Relaxed surfaces of CsGa4Ir4 (P4/mmm)

Miller indices refer to the conventional cell with roughly a = 4.2 Å, c = 10.3 Å. A slab's termination, or an adsorbate's site, needn't be the most stable one. Unless it was free, the lattice is the bulk crystal's, which may come from another functional.

A (001) slab (4 Cs, 16 Ga and 16 Ir atoms), relaxed in PBEsol:
36
Lattice="5.8848 0 0 0 5.8848 0 0 0 36.4374" pbc="T T F"
Cs 0 0 8.448
Ga 2.942 0 10.327
Ga 0 2.942 10.327
Ir 1.483 1.483 11.676
Ir 4.401 1.483 11.676
Ir 1.483 4.401 11.676
Ir 4.401 4.401 11.676
Ga 0 0 13.18
Ga 2.942 0 13.213
Ga 0 2.942 13.213
Ga 2.942 2.942 13.241
Ir 1.461 1.461 14.744
Ir 4.424 1.461 14.744
Ir 1.461 4.424 14.744
Ir 4.424 4.424 14.744
Ga 2.942 0 16.107
Ga 0 2.942 16.107
Cs 0 0 18.232
Cs 2.942 2.942 18.206
Ga 2.942 0 20.33
Ga 0 2.942 20.33
Ir 1.481 1.481 21.693
Ir 4.404 1.481 21.693
Ir 1.481 4.404 21.693
Ir 4.404 4.404 21.693
Ga 0 0 23.197
Ga 2.942 0 23.225
Ga 0 2.942 23.225
Ga 2.942 2.942 23.258
Ir 1.459 1.459 24.761
Ir 4.426 1.459 24.761
Ir 1.459 4.426 24.761
Ir 4.426 4.426 24.761
Ga 2.942 0 26.11
Ga 0 2.942 26.11
Cs 2.942 2.942 27.989

A (001) slab (2 Cs, 8 Ga and 8 Ir atoms), relaxed in PBEsol with the first 9 atoms held:
18
Lattice="4.1612 0 0 0 4.1612 0 0 0 34.3197" pbc="T T F"
Ir 2.081 0 12.622
Ir 0 2.081 12.622
Ga 2.081 2.081 13.983
Cs 0 0 16.101
Ga 2.081 2.081 18.219
Ir 2.081 0 19.58
Ir 0 2.081 19.58
Ga 0 0 21.115
Ga 2.081 2.081 21.115
Ga 2.081 2.081 8.174
Ir 2.081 0 9.556
Ir 0 2.081 9.556
Ga 0 0 11.084
Ga 2.081 2.081 11.083
Ir 2.081 0 22.652
Ir 0 2.081 22.652
Ga 2.081 2.081 24.024
Cs 0 0 25.909
